Relaxed surfaces of CuMnS2 (Cm)

Miller indices refer to the conventional cell with roughly a = 6.8 Å, b = 3.4 Å, c = 6.8 Å, beta = 118.3°. A slab's termination, or an adsorbate's site, needn't be the most stable one. Unless it was free, the lattice is the bulk crystal's, which may come from another functional.

A (10-1) slab (16 Cu, 16 Mn and 32 S atoms, net moment 0.4 μB), relaxed in r2SCAN with the first 28 atoms held:
64
Lattice="6.9749 0 0 0.0387 13.5068 0 0 0 25.9275" pbc="T T F"
Mn 1.689 3.369 10.83
Mn 1.699 6.746 10.83
Mn 1.708 10.123 10.83
Mn 1.718 13.499 10.83
S 0.094 1.674 11.266
S 0.104 5.051 11.266
S 0.114 8.428 11.266
S 0.123 11.804 11.266
S 3.33 1.668 11.352
S 3.34 5.045 11.352
S 3.349 8.422 11.352
S 3.359 11.798 11.352
Cu 3.406 3.352 12.964
Cu 3.416 6.728 12.964
Cu 3.426 10.105 12.964
Cu 3.435 13.482 12.964
Mn 6.869 1.67 13.742
Mn 6.878 5.047 13.742
Mn 6.888 8.424 13.742
Mn 6.898 11.8 13.742
S 5.284 3.352 14.178
S 5.293 6.729 14.178
S 5.303 10.105 14.178
S 5.313 13.482 14.178
S 1.544 3.346 14.264
S 1.554 6.723 14.264
S 1.564 10.099 14.264
S 1.573 13.476 14.264
S 4.751 0.048 8.061
S 4.829 10.211 8.132
S 4.912 3.42 8.31
S 4.944 6.744 8.299
S 1.702 10.1 8.346
S 1.598 0.083 8.373
S 1.655 3.43 8.407
Mn 3.246 5.102 8.415
S 1.698 6.786 8.398
Mn 3.237 1.79 8.496
Mn 3.312 8.431 8.493
Mn 3.213 11.907 8.451
Cu 6.654 9.639 9.213
Cu 6.489 0.211 9.379
Cu 5.262 5.047 10.023
Cu 5.236 11.55 10.07
Cu 5.214 2.282 10.231
Cu 5.237 7.776 10.258
Cu 1.623 1.73 15.932
Cu 1.526 5.02 15.94
Cu 1.571 8.373 15.933
Cu 1.724 11.702 15.874
Mn 4.865 9.717 16.496
Mn 5.087 3.403 16.638
Mn 5.303 0.017 16.72
Mn 4.982 6.62 16.707
S 3.456 4.977 17.05
S 3.815 11.712 16.958
S 3.578 1.603 17.081
S 6.683 1.823 17.113
S 6.604 5.037 17.16
S 3.365 8.225 17.24
S 6.628 8.298 17.166
Cu 0.283 10.294 17.515
Cu 2.305 13.4 17.598
S 0.306 12.392 17.692

A (110) slab (8 Cu, 8 Mn and 16 S atoms), relaxed in r2SCAN with the first 16 atoms held:
32
Lattice="6.1802 0 0 -1.1715 7.5202 0 0 0 24.7418" pbc="T T F"
S 3.402 1.421 10.091
S 2.816 5.182 10.091
Cu 1.256 1.038 10.59
Cu 0.671 4.798 10.59
Mn 4.401 3.588 10.782
Mn 3.816 7.348 10.782
S 0.31 2.779 11.699
S -0.276 6.539 11.699
S 4.322 0.063 13.042
S 3.736 3.823 13.042
Cu 1.591 3.44 13.541
Cu 1.005 7.2 13.541
Mn 5.322 2.229 13.733
Mn 4.736 5.989 13.733
S 1.23 1.42 14.651
S 0.644 5.181 14.651
S 2.597 2.473 6.881
S 2.011 6.234 6.881
Mn 3.834 0.733 7.884
Mn 3.248 4.493 7.884
Cu 0.75 2.349 8.075
Cu 0.164 6.109 8.075
S -0.021 0.299 8.655
S -0.606 4.059 8.655
S 4.539 2.279 16.074
S 3.954 6.039 16.074
Mn 0.02 0.604 16.486
Mn -0.566 4.364 16.486
Cu 2.344 2.04 16.668
Cu 1.758 5.8 16.668
S 1.879 0.021 17.62
S 1.294 3.781 17.62
